Relaxed structures: Zn0.375Mg0.625S/ZnS0.6875Te0.3125 on ZnS0.6875Te0.3125(001)

Each layer is strained to the substrate's lattice, and an alloy is one quasirandom cell.

Bulk Zn0.375Mg0.625S, strained in its (001) plane (Zn0.375Mg0.625S), relaxed in r2SCAN+rVV10:
{"group": "Pm", "cell": {"a": 7.913, "b": 7.913, "c": 10.956, "beta": 90.0}, "sites": [["Mg", "1a", 0.0019, 0, 0.0649], ["Mg", "1a", 0.497, 0, 0.0661], ["Mg", "1a", 0.4972, 0, 0.5583], ["Mg", "1b", 0.497, 0.5, 0.068], ["Mg", "2c", 0.2467, 0.2531, 0.8088], ["Mg", "2c", 0.7532, 0.2533, 0.8088], ["Mg", "2c", 0.7536, 0.2534, 0.3167], ["S", "1a", 0.2415, 0, 0.4312], ["S", "1a", 0.2497, 0, 0.9343], ["S", "1a", 0.7493, 0, 0.9371], ["S", "1a", 0.7576, 0, 0.4402], ["S", "1b", 0.2431, 0.5, 0.9409], ["S", "1b", 0.25, 0.5, 0.4375], ["S", "1b", 0.7498, 0.5, 0.447], ["S", "1b", 0.7573, 0.5, 0.9442], ["S", "2c", 0.0012, 0.2499, 0.6759], ["S", "2c", 0.0071, 0.2578, 0.1894], ["S", "2c", 0.4936, 0.2496, 0.1965], ["S", "2c", 0.4989, 0.2572, 0.6822], ["Zn", "1a", 0.0029, 0, 0.558], ["Zn", "1b", 0.003, 0.5, 0.5589], ["Zn", "1b", 0.0033, 0.5, 0.0659], ["Zn", "1b", 0.4969, 0.5, 0.56], ["Zn", "2c", 0.2469, 0.2529, 0.3155]]}

A superlattice of the two layers (15 Mg, 42 S, 6 Te and 33 Zn atoms), relaxed in r2SCAN:
96
Lattice="7.9125 0 0 0 7.9125 0 0 0 33.2035" pbc="T T T"
Zn 0.004 0.024 0.642
Mg 3.955 0.014 0.613
Mg 0.023 3.929 0.736
Mg 3.93 3.946 0.71
S 1.925 0.052 2.012
S 5.99 0.051 2.002
S 5.928 3.906 2.111
S 1.982 3.912 2.158
Zn 1.957 1.938 3.429
Zn 5.955 1.945 3.417
Mg 1.955 5.981 3.446
Mg 5.958 5.968 3.426
S 3.959 1.905 4.707
S 7.909 1.968 4.771
S 3.961 5.99 4.801
S 7.907 5.935 4.868
Zn 3.957 0.014 6.103
Zn 7.911 0.017 6.118
Mg 3.955 3.929 6.105
Zn 7.912 3.933 6.123
S 1.979 0.007 7.409
S 5.932 0.006 7.406
S 1.921 3.95 7.477
S 5.989 3.95 7.475
Mg 1.953 1.954 8.871
Mg 5.957 1.952 8.862
Mg 1.953 5.959 8.88
Mg 5.958 5.961 8.872
S 3.961 1.97 10.246
S 7.906 1.907 10.322
S 3.96 5.946 10.285
S 7.907 6.003 10.362
Mg 3.961 0.029 11.708
Zn 7.908 0.026 11.735
Mg 3.975 3.934 11.677
Mg 7.893 3.93 11.693
S 1.929 0.057 13.093
S 5.984 0.054 13.113
S 1.981 3.905 13.063
S 5.931 3.909 13.132
Zn 1.966 2.01 14.432
Mg 1.962 5.909 14.432
Zn 5.945 1.979 14.484
Mg 5.948 5.938 14.5
S 0.027 2.015 15.791
S 3.929 2.007 15.763
S 0.031 5.891 15.882
S 3.924 5.899 15.852
Zn 0.135 0.019 17.046
Zn 3.82 0.02 17.031
Zn 0.011 3.933 17.21
Zn 3.947 3.935 17.185
S 1.984 0.006 18.467
Te 5.926 0.008 18.508
S 1.987 3.945 18.519
S 5.925 3.949 18.526
Zn 1.981 1.952 19.799
Zn 1.994 5.956 19.8
Zn 5.924 2.116 19.977
Zn 5.914 5.797 19.974
S 0.053 1.97 21.162
S 3.897 1.969 21.184
S 0.053 5.944 21.162
S 3.899 5.939 21.224
Zn 0.148 3.957 22.4
Zn 0.015 0.002 22.505
Zn 3.796 3.928 22.461
Zn 3.939 0.029 22.558
S 1.952 0.026 23.873
S 5.962 0.055 23.856
S 1.945 3.917 23.866
Te 5.955 3.931 23.895
Zn 1.973 5.909 25.099
Zn 1.858 1.99 25.252
Zn 5.934 6.125 25.267
Zn 6.098 1.826 25.435
S 0.073 1.985 26.833
Te 3.917 1.981 26.843
Te 0.052 5.929 26.826
Te 3.902 5.916 26.836
Zn 0.19 0.146 28.275
Zn 0.006 3.822 28.376
Zn 3.735 7.904 28.444
Zn 3.969 3.946 28.55
Te 5.961 0.011 29.75
S 1.938 3.935 29.789
S 5.985 3.929 29.795
S 1.918 0.019 29.855
Zn 1.959 1.999 31.145
Zn 1.931 5.912 31.127
Zn 5.978 5.803 31.221
Zn 5.947 2.096 31.254
S 3.925 2.022 32.446
S 3.93 5.894 32.436
S 0.026 1.962 32.509
S 0.026 5.946 32.543
